Relaxed surfaces of LaScSi2O4N2 (C2/c)

Miller indices refer to the conventional cell with roughly a = 9.8 Å, b = 9.2 Å, c = 5.6 Å, beta = 105.8°. A slab's termination, or an adsorbate's site, needn't be the most stable one. Unless it was free, the lattice is the bulk crystal's, which may come from another functional.

A (110) slab (4 La, 8 N, 16 O, 4 Sc and 8 Si atoms), relaxed in r2SCAN:
40
Lattice="5.5608 0 0 1.3165 6.5875 0 0 0 28.5553" pbc="T T F"
O 0.857 1.036 7.809
O 0.825 3.907 8.377
Sc 1.336 5.99 8.572
Si 1.014 2.296 8.849
O 5.086 6.429 9.173
N 2.498 2.274 9.711
La 4.219 4.248 9.903
N 5.27 2.016 9.999
Si 3.762 1.212 10.106
O 2.167 5.754 10.365
O 3.497 0.766 11.692
N 5.846 4.369 11.858
Si 1.797 5.144 11.865
La 1.36 2.048 11.995
N 3.079 4.057 12.163
Si 4.573 4.059 12.975
O 1.775 6.383 12.98
O 4.91 2.546 13.545
Sc 4.163 0.646 13.618
O 4.559 5.25 14.152
O 2.318 1.338 14.403
Sc 2.714 5.942 14.937
O 1.967 4.041 15.011
O 5.102 0.204 15.575
Si 2.305 2.528 15.58
N 3.798 2.53 16.393
La 5.518 4.54 16.56
Si 5.08 1.444 16.691
N 1.031 2.219 16.697
O 3.38 5.822 16.863
O 4.711 0.833 18.19
Si 3.115 5.375 18.449
N 1.607 4.571 18.557
La 2.658 2.339 18.652
N 4.379 4.313 18.845
O 1.791 0.159 19.382
Si 5.864 4.291 19.706
Sc 5.541 0.598 19.983
O 6.053 2.68 20.178
O 6.02 5.552 20.746

A (010) slab (6 La, 12 N, 24 O, 6 Sc and 12 Si atoms), relaxed in r2SCAN:
60
Lattice="5.5608 0 0 2.633 9.4245 0 0 0 29.3862" pbc="T T F"
O 1.75 3.205 7.81
O 3.664 6.22 7.81
La 5.487 4.712 8.358
Si 2.281 2.654 9.217
Si 3.133 6.77 9.217
O 2.413 0.973 9.371
O 3 8.452 9.371
Sc 4.171 0 9.546
N 3.876 3.176 9.709
N 7.098 6.248 9.709
N 1.086 3.238 10.339
N 4.327 6.187 10.339
Si 5.113 2.772 10.83
Si 5.862 6.652 10.83
Sc 1.39 0 11.011
O 5.091 1.069 10.982
O 5.883 8.356 10.982
La 2.707 4.712 11.566
O 4.739 3.443 12.298
O 6.236 5.982 12.298
O 2.095 1.302 12.442
O 3.318 8.123 12.442
La 4.171 0 13.185
O 1.771 3.687 13.849
Sc 5.487 4.712 13.754
O 3.643 5.737 13.849
Si 1.773 2.019 13.895
Si 3.641 7.406 13.895
N 5.831 1.489 14.481
N 5.143 7.936 14.481
N 3.051 1.489 14.905
N 2.363 7.936 14.905
Si 4.553 2.019 15.492
O 4.551 3.687 15.537
O 6.423 5.737 15.537
Si 6.421 7.406 15.492
Sc 2.707 4.712 15.632
La 1.39 0 16.201
O 4.876 1.302 16.944
O 6.099 8.123 16.944
O 1.958 3.443 17.089
O 3.455 5.982 17.089
La 5.487 4.712 17.82
Sc 4.171 0 18.375
O 2.31 1.069 18.404
O 3.103 8.356 18.404
Si 2.332 2.772 18.556
Si 3.081 6.652 18.556
N 3.866 3.238 19.047
N 7.108 6.187 19.047
N 1.095 3.176 19.678
N 4.318 6.248 19.678
Sc 1.39 0 19.841
O 5.194 0.973 20.015
O 5.781 8.452 20.015
Si 5.061 2.654 20.169
Si 5.913 6.77 20.169
La 2.707 4.712 21.028
O 4.53 3.205 21.576
O 6.444 6.22 21.576
